Relaxed structures: R-3 MnTiO3(01-12) on P63/mmc WSe2(0001)

2 cells of MnTiO3(01-12) on 6 of WSe2(0001), with [01-1-1] along [1-100]; the film is strained by +2.7% and −3.2% in the plane and +0.7% along its normal. The learned potential PET-MAD placed the film on the substrate, for up to three pairs of terminations. DFT then relaxed up to 6 Å on each side of the interface, with the rest of the substrate held and the rest of the film rigid, and the same atoms of each slab alone.

The interface (20 Mn, 60 O, 48 Se, 20 Ti and 24 W atoms), relaxed in r2SCAN+rVV10:
172
Lattice="0 5.7146 0 -9.8979 0 0 0 0 56" pbc="T T F"
Se -8.242 0.946 6.636
Se -4.942 0.946 6.636
Se -1.643 0.946 6.636
Se -9.892 3.803 6.636
Se -6.592 3.803 6.636
Se -3.293 3.803 6.636
W -9.894 1.898 8.299
W -6.595 1.898 8.299
W -3.296 1.898 8.299
W -8.245 4.755 8.299
W -4.945 4.755 8.299
W -1.646 4.755 8.299
Se -8.245 0.945 9.96
Se -4.945 0.945 9.96
Se -1.646 0.945 9.96
Se -9.894 3.803 9.96
Se -6.595 3.803 9.96
Se -3.296 3.803 9.96
Se -6.599 1.905 13.275
Se -3.299 1.905 13.275
Se 0 1.905 13.275
Se -8.248 4.762 13.275
Se -4.949 4.762 13.275
Se -1.65 4.762 13.275
W -8.248 0.952 14.942
W -4.949 0.952 14.942
W -1.65 0.952 14.942
W -6.599 3.81 14.942
W -3.299 3.81 14.942
W 0 3.81 14.942
Se -6.599 1.905 16.608
Se -3.299 1.905 16.608
Se 0 1.905 16.608
Se -8.248 4.762 16.608
Se -4.949 4.762 16.608
Se -1.65 4.762 16.608
Se -8.248 0.952 19.817
Se -4.949 0.952 19.817
Se -1.65 0.952 19.817
Se -6.599 3.81 19.817
Se -3.299 3.81 19.817
Se 0 3.81 19.817
W -6.599 1.905 21.483
W -3.299 1.905 21.483
W 0 1.905 21.483
W -8.248 4.762 21.483
W -4.949 4.762 21.483
W -1.65 4.762 21.483
Se -8.248 0.952 23.15
Se -4.949 0.952 23.15
Se -1.65 0.952 23.15
Se -6.599 3.81 23.15
Se -3.299 3.81 23.15
Se 0 3.81 23.15
Se -3.316 5.695 26.349
Se -4.969 2.843 26.357
Se -1.658 2.835 26.363
Se -8.27 2.856 26.389
Se -6.622 5.703 26.374
Se -0.01 5.712 26.378
W -6.609 1.891 28.031
W -3.315 1.881 28.015
W -4.96 4.75 28.022
W -1.673 4.74 28.016
W -8.264 4.762 28.05
W -0.024 1.897 28.051
Se -4.957 2.84 29.667
Se -1.691 2.844 29.709
Se -8.25 2.855 29.7
Se -6.596 5.709 29.712
Se -3.307 5.692 29.685
Se -0.047 5.7 29.689
O -8.994 1.203 32.293
O -4.058 1.259 32.267
O -4.922 4.014 32.413
O 0 3.951 32.378
Mn -0.8 0.224 32.615
Mn -5.756 0.254 32.583
Ti -8.483 2.904 32.757
Ti -3.53 2.929 32.812
O -7.327 4.526 33.219
O -2.356 4.537 33.23
O -1.796 1.943 33.439
O -6.734 1.956 33.403
Mn -3.307 0.41 34.146
Ti -5.953 3.493 34.124
Ti -0.978 3.466 34.139
Mn -8.242 0.411 34.154
O -9.15 2.688 34.507
O -4.215 2.7 34.524
O -5.18 5.429 34.642
O -0.213 5.405 34.644
O -6.544 3.599 35.908
O -1.59 3.59 35.915
O -7.492 0.643 36.081
O -2.544 0.635 36.078
Mn -8.336 2.711 36.393
Mn -3.387 2.709 36.4
Ti -5.845 5.531 36.371
Ti -0.897 5.527 36.37
O -9.856 1.28 37.099
O -4.905 1.283 37.103
O -9.272 4.405 37.228
O -4.324 4.406 37.226
Ti -8.345 0.157 37.938
Ti -3.396 0.157 37.938
Mn -5.847 2.957 37.971
Mn -0.898 2.957 37.971
O -6.685 5.045 38.213
O -1.736 5.045 38.213
O -7.636 2.085 38.398
O -2.687 2.085 38.398
O -9.036 0.289 39.686
O -4.087 0.289 39.686
O -5.042 3.045 39.871
O -0.093 3.045 39.871
Ti -8.33 2.219 40.146
Ti -3.381 2.219 40.146
Mn -5.877 5.135 40.113
Mn -0.928 5.135 40.113
O -7.388 3.695 40.861
O -2.439 3.695 40.861
O -6.814 1.096 41.003
O -1.865 1.096 41.003
Ti -5.87 2.571 41.719
Ti -0.921 2.571 41.719
Mn -8.322 5.371 41.752
Mn -3.373 5.371 41.752
O -9.16 1.744 41.994
O -4.211 1.744 41.994
O -5.161 4.499 42.178
O -0.212 4.499 42.178
O -6.561 2.703 43.467
O -1.613 2.703 43.467
O -7.516 5.459 43.652
O -2.567 5.459 43.652
Mn -8.352 1.835 43.894
Mn -3.403 1.835 43.894
Ti -5.855 4.633 43.926
Ti -0.906 4.633 43.926
O -9.862 0.394 44.642
O -4.913 0.394 44.642
O -9.289 3.51 44.784
O -4.34 3.51 44.784
Mn -5.856 2.118 45.427
Mn -0.907 2.118 45.427
Ti -8.352 4.972 45.468
Ti -3.403 4.972 45.468
O -6.697 4.145 45.759
O -1.748 4.145 45.759
O -7.632 1.245 45.867
O -2.683 1.245 45.867
O -9.037 5.111 47.169
O -4.088 5.111 47.169
O -5.019 2.14 47.254
O -0.07 2.14 47.254
Ti -8.202 1.363 47.639
Ti -3.253 1.363 47.639
Mn -5.93 4.367 47.635
Mn -0.981 4.367 47.635
O -7.421 2.903 48.352
O -2.472 2.903 48.352
O -6.878 0.256 48.503
O -1.929 0.256 48.503
Ti -5.656 1.919 48.974
Ti -0.707 1.919 48.974
Mn -8.457 4.622 49.067
Mn -3.509 4.622 49.067
O -9.233 0.84 49.385
O -4.284 0.84 49.385
O -5.136 3.579 49.471
O -0.187 3.579 49.471

The strained slab of R-3 MnTiO3(01-12) alone (20 Mn, 60 O and 20 Ti atoms), relaxed in r2SCAN+rVV10:
100
Lattice="0 5.7146 0 -9.8979 0 0 0 0 30.24" pbc="T T F"
O -8.996 1.246 6.431
O -4.048 1.246 6.431
O -9.895 3.979 6.578
O -4.946 3.979 6.578
Mn -5.717 0.24 6.826
Mn -0.768 0.24 6.827
Ti -8.504 2.913 6.988
Ti -3.555 2.913 6.988
O -7.321 4.53 7.422
O -2.372 4.53 7.422
O -6.747 1.943 7.629
O -1.798 1.943 7.629
Mn -8.239 0.414 8.338
Mn -3.29 0.414 8.338
Ti -5.957 3.48 8.324
Ti -1.008 3.48 8.324
O -9.173 2.685 8.71
O -4.224 2.685 8.71
O -5.158 5.416 8.838
O -0.209 5.416 8.838
O -6.544 3.602 10.106
O -1.595 3.602 10.106
O -7.488 0.649 10.268
O -2.539 0.649 10.268
Mn -8.339 2.721 10.587
Mn -3.39 2.721 10.587
Ti -5.842 5.538 10.562
Ti -0.893 5.538 10.562
O -9.853 1.289 11.29
O -4.904 1.289 11.29
O -9.27 4.413 11.416
O -4.321 4.413 11.415
Ti -8.339 0.167 12.114
Ti -3.39 0.167 12.114
Mn -5.842 2.967 12.147
Mn -0.893 2.967 12.147
O -6.68 5.055 12.389
O -1.731 5.055 12.389
O -7.63 2.095 12.574
O -2.681 2.095 12.574
O -9.03 0.299 13.862
O -4.081 0.299 13.862
O -5.036 3.055 14.047
O -0.087 3.055 14.047
Ti -8.324 2.229 14.322
Ti -3.375 2.229 14.322
Mn -5.872 5.145 14.289
Mn -0.923 5.145 14.289
O -7.382 3.705 15.037
O -2.433 3.705 15.037
O -6.808 1.106 15.179
O -1.859 1.106 15.179
Ti -5.864 2.581 15.895
Ti -0.916 2.581 15.895
Mn -8.316 5.381 15.928
Mn -3.367 5.381 15.928
O -9.154 1.754 16.17
O -4.205 1.754 16.17
O -5.155 4.509 16.354
O -0.206 4.509 16.354
O -6.556 2.713 17.643
O -1.607 2.713 17.643
O -7.51 5.469 17.828
O -2.561 5.469 17.828
Mn -8.346 1.845 18.07
Mn -3.397 1.845 18.07
Ti -5.849 4.643 18.103
Ti -0.9 4.643 18.103
O -9.857 0.404 18.818
O -4.907 0.404 18.818
O -9.283 3.52 18.96
O -4.334 3.52 18.96
Mn -5.85 2.128 19.603
Mn -0.902 2.128 19.603
Ti -8.346 4.982 19.644
Ti -3.397 4.982 19.644
O -6.691 4.155 19.935
O -1.742 4.155 19.935
O -7.627 1.256 20.042
O -2.678 1.256 20.042
O -9.031 5.121 21.345
O -4.082 5.121 21.345
O -5.013 2.15 21.43
O -0.064 2.15 21.43
Ti -8.196 1.373 21.815
Ti -3.247 1.373 21.815
Mn -5.925 4.377 21.811
Mn -0.976 4.377 21.811
O -7.416 2.913 22.528
O -2.467 2.913 22.528
O -6.872 0.266 22.679
O -1.923 0.266 22.679
Ti -5.65 1.929 23.15
Ti -0.701 1.929 23.15
Mn -8.452 4.632 23.243
Mn -3.503 4.632 23.243
O -9.227 0.85 23.561
O -4.279 0.85 23.561
O -5.13 3.589 23.647
O -0.181 3.589 23.647
